Relaxed surfaces of LaRuB4 (Pbam)

Miller indices refer to the conventional cell with roughly a = 6.0 Å, b = 11.7 Å, c = 3.7 Å. A slab's termination, or an adsorbate's site, needn't be the most stable one. Unless it was free, the lattice is the bulk crystal's, which may come from another functional.

A (211) slab (80 B, 20 La and 20 Ru atoms), relaxed in r2SCAN:
120
Lattice="9.5842 0 0 2.8415 12.0826 0 0 0 26.1152" pbc="T T F"
La 7.339 1.132 8.072
B 4.6 1.539 8.108
B 8.412 5.953 8.068
La 11.049 7.219 8.07
B 8.179 7.654 8.121
B 7.649 11.977 8.09
Ru 2.748 0.489 8.215
Ru 6.383 6.519 8.193
B 4.318 5.98 8.423
B 3.35 9.123 8.399
La 6.276 9.609 8.412
B 0.627 0.185 8.464
B 9.229 3.24 8.477
La 2.57 3.468 8.497
B 9.988 1.737 8.842
B 9.535 4.876 8.835
B 4.197 7.622 8.786
B 3.709 10.705 8.783
Ru 7.343 4.198 8.943
B 5.072 4.566 8.854
Ru 11.047 10.038 8.876
B 8.77 10.864 8.914
B 5.336 2.899 8.974
B 9.006 9.012 8.975
B 1.609 1.232 10.11
B 5.42 7.329 10.107
B 4.726 11.455 10.083
B 5.67 5.518 10.201
B 10.693 5.378 10.259
Ru 3.311 6.074 10.34
B 9.733 11.55 10.261
Ru 9.176 0.012 10.421
B 6.445 2.692 10.435
B 10.211 8.69 10.397
La 4.419 0.7 10.625
La 8.202 6.739 10.636
B 7.187 1.044 11.012
B 10.959 7.045 10.996
La 3.433 9.085 11.039
Ru 8.178 9.77 11
La 9.213 3.043 11.09
Ru 4.452 3.712 11.095
B 10.515 10.301 11.135
B 2.083 4.258 11.2
B 6.698 4.396 11.151
B 2.407 2.533 11.316
B 6.211 8.633 11.31
B 5.918 10.428 11.298
B 8.338 0.697 12.436
B 2.553 6.812 12.425
B 11.479 10.975 12.448
B 2.905 5.083 12.451
B 3.551 2.322 12.732
B 7.817 4.889 12.714
Ru 10.115 5.621 12.664
B 7.364 8.324 12.709
B 6.829 11.079 12.67
Ru 9.198 11.612 12.745
La 1.549 0.254 12.806
La 5.368 6.315 12.806
La 6.336 2.556 13.31
La 10.154 8.618 13.309
B 4.339 0.547 13.406
B 3.886 3.983 13.402
B 8.152 6.549 13.383
Ru 5.346 9.342 13.37
B 7.716 9.875 13.445
Ru 1.589 3.251 13.452
B 9.15 2.059 13.691
B 8.798 3.789 13.665
B 3.365 8.175 13.679
B 3.065 9.979 13.668
B 5.493 0.239 14.805
B 9.297 6.338 14.799
B 8.627 10.527 14.817
B 9.621 4.613 14.915
B 5.005 4.475 14.964
Ru 7.252 5.159 15.021
La 2.49 5.829 15.025
B 4.03 10.653 14.98
B 0.745 1.827 15.119
B 4.517 7.828 15.104
Ru 6.367 11.184 15.115
La 11.112 11.869 15.077
La 3.501 2.133 15.48
La 7.284 8.172 15.49
B 1.492 0.182 15.719
B 5.259 6.179 15.68
Ru 2.527 8.859 15.694
Ru 8.392 2.798 15.776
B 6.033 3.354 15.914
B 1.01 3.494 15.857
B 4.812 9.404 15.855
B 6.284 1.543 16.009
B 10.094 7.64 16.005
B 9.819 9.5 16.033
B 6.367 5.973 17.141
B 5.539 11.943 17.14
Ru 4.361 4.674 17.172
B 5.774 10.091 17.201
Ru 3.498 10.916 17.239
B 7.506 1.25 17.329
B 2.168 3.996 17.28
B 6.632 4.306 17.261
B 1.715 7.135 17.274
B 10.836 10.249 17.332
La 9.133 5.404 17.618
B 2.474 5.632 17.639
B 7.385 2.892 17.692
B 11.076 8.686 17.651
La 8.269 11.345 17.703
B 11.195 11.832 17.717
Ru 5.32 2.352 17.922
Ru 8.955 8.383 17.9
B 3.525 1.218 17.995
La 0.654 1.652 18.046
B 3.291 2.918 18.047
B 7.104 7.332 18.008
La 4.365 7.739 18.044
B 6.896 8.977 18.025

A (010) slab (16 B, 4 La and 4 Ru atoms), relaxed in r2SCAN:
24
Lattice="3.6901 0 0 0 6.1146 0 0 0 25.9742" pbc="T T F"
B 1.845 1.803 7.979
B 1.845 0.138 8.13
La 0 3.786 8.074
Ru 0 0.844 8.96
B 1.845 5.345 9.538
B 1.845 2.207 9.711
B 1.845 3.872 10.397
B 1.845 0.625 10.569
Ru 0 5.239 11.068
La 0 2.244 11.814
B 1.845 0.09 12.237
B 1.845 4.379 12.176
B 1.845 3.147 13.737
B 1.845 1.322 13.798
La 0 5.301 14.16
Ru 0 2.181 14.906
B 1.845 3.682 15.405
B 1.845 0.815 15.577
B 1.845 5.265 16.264
B 1.845 2.287 16.436
Ru 0 3.901 17.014
B 1.845 3.195 17.844
La 0 0.729 17.9
B 1.845 4.861 17.995

A (041) slab (80 B, 20 La and 20 Ru atoms), relaxed in r2SCAN:
120
Lattice="6.1146 0 0 0 18.9293 0 0 0 26.1517" pbc="T T F"
La 5.335 6.298 7.978
La 3.836 15.762 7.978
B 0.039 3.618 8.132
B 4.504 3.614 8.111
B 3.018 13.083 8.132
B 4.668 13.079 8.111
Ru 5.356 1.565 8.31
B 3.78 8.621 8.264
Ru 3.816 11.03 8.31
B 5.392 18.085 8.264
La 2.28 1.985 8.464
B 0.823 8.459 8.46
La 0.777 11.45 8.464
B 2.234 17.924 8.46
Ru 2.207 6.879 8.828
B 5.308 9.017 8.813
B 2.344 9.143 8.845
Ru 0.851 16.343 8.828
B 3.863 18.481 8.813
B 0.713 18.608 8.845
B 3.209 4.618 8.925
B 5.963 14.083 8.925
B 1.348 4.642 8.994
B 1.71 14.106 8.994
B 4.359 0.727 10.119
B 4.812 10.192 10.119
B 0.165 0.759 10.185
B 2.892 10.224 10.185
B 3.74 5.683 10.263
B 5.432 15.147 10.263
B 0.853 5.767 10.398
B 2.205 15.232 10.398
Ru 3.864 8.059 10.488
Ru 5.308 17.524 10.488
La 5.353 3.447 10.634
La 3.819 12.911 10.634
Ru 2.23 3.907 11.011
B 5.249 6.225 10.983
Ru 0.827 13.371 11.011
B 3.923 15.69 10.983
B 2.387 6.308 11.118
La 0.762 8.56 11.068
B 0.67 15.773 11.118
La 2.295 18.025 11.068
B 3.19 1.742 11.318
B 5.982 11.207 11.318
B 1.355 1.767 11.368
B 1.702 11.231 11.368
B 4.756 7.305 12.429
B 4.416 16.769 12.429
B 2.908 7.35 12.469
B 0.149 16.815 12.469
B 3.713 2.761 12.672
B 5.459 12.226 12.672
B 0.91 2.871 12.756
Ru 3.878 5.182 12.76
B 2.147 12.336 12.756
Ru 5.294 14.647 12.76
La 5.346 0.551 12.855
La 3.826 10.016 12.855
La 0.769 5.656 13.297
La 2.288 15.12 13.297
Ru 2.236 1.025 13.392
B 5.205 3.336 13.396
Ru 0.821 10.489 13.392
B 3.967 12.8 13.396
B 2.401 3.446 13.479
B 0.656 12.91 13.479
B 5.966 8.321 13.682
B 1.699 8.367 13.723
B 1.358 17.832 13.723
B 3.206 17.786 13.682
B 4.759 4.44 14.784
B 2.924 4.465 14.834
B 0.133 13.929 14.834
B 4.412 13.905 14.784
B 5.444 9.364 15.034
B 3.727 18.828 15.034
Ru 3.884 2.3 15.141
La 3.82 7.111 15.084
Ru 5.288 11.765 15.141
La 5.352 16.576 15.084
B 2.191 9.446 15.169
B 0.866 18.911 15.169
La 0.762 2.76 15.518
La 2.296 12.225 15.518
Ru 0.806 7.613 15.664
Ru 2.251 17.077 15.664
B 5.262 0.44 15.754
B 3.91 9.904 15.754
B 2.374 0.524 15.888
B 0.683 9.989 15.888
B 5.95 5.448 15.967
B 1.755 5.48 16.033
B 1.302 14.944 16.033
B 3.222 14.913 15.967
B 2.906 1.589 17.226
B 4.767 1.565 17.157
B 4.405 11.03 17.157
B 0.152 11.054 17.226
B 5.401 6.528 17.307
B 2.251 6.655 17.339
Ru 5.264 8.793 17.323
B 3.77 15.993 17.307
B 0.806 16.12 17.339
Ru 3.908 18.257 17.323
La 3.834 4.222 17.688
B 3.881 7.213 17.692
La 5.338 13.687 17.688
B 5.291 16.677 17.692
Ru 0.759 4.642 17.841
Ru 2.299 14.107 17.841
B 0.723 7.051 17.888
B 2.335 16.515 17.888
B 1.61 2.593 18.041
B 6.075 2.589 18.02
B 1.447 12.057 18.041
B 3.097 12.053 18.02
La 2.278 9.374 18.173
La 0.779 18.839 18.173

A (110) slab (32 B, 8 La and 8 Ru atoms), relaxed in r2SCAN:
48
Lattice="3.6901 0 0 0 13.3355 0 0 0 26.2332" pbc="T T F"
La 0 7.614 7.745
B 1.845 5.621 7.985
B 1.845 4.007 8.491
B 1.845 9.518 8.946
La 0 1.492 9.037
Ru 0 4.889 9.13
B 1.845 11.12 9.437
B 1.845 12.801 9.412
B 1.845 6.372 9.59
B 1.845 8.143 9.924
B 1.845 3.39 10.056
Ru 0 9.595 10.194
Ru 0 12.175 10.675
B 1.845 4.995 10.751
B 1.845 0.286 10.929
B 1.845 2.139 11.237
B 1.845 10.742 11.221
Ru 0 3.623 11.56
La 0 6.852 11.647
B 1.845 9.005 11.577
B 1.845 12.22 12.167
B 1.845 4.847 12.493
B 1.845 3.059 12.857
La 0 0.868 12.961
La 0 10.347 13.272
B 1.845 8.155 13.376
B 1.845 6.368 13.74
B 1.845 12.33 14.066
La 0 4.363 14.586
B 1.845 2.21 14.657
Ru 0 7.592 14.674
B 1.845 0.473 15.013
B 1.845 9.075 14.997
B 1.845 10.929 15.304
B 1.845 6.219 15.483
Ru 0 12.375 15.558
Ru 0 1.62 16.039
B 1.845 7.825 16.177
B 1.845 3.071 16.31
B 1.845 4.843 16.643
B 1.845 0.095 16.796
B 1.845 11.749 16.821
Ru 0 6.326 17.103
La 0 9.723 17.197
B 1.845 1.697 17.287
B 1.845 7.208 17.742
B 1.845 5.594 18.249
La 0 3.601 18.488
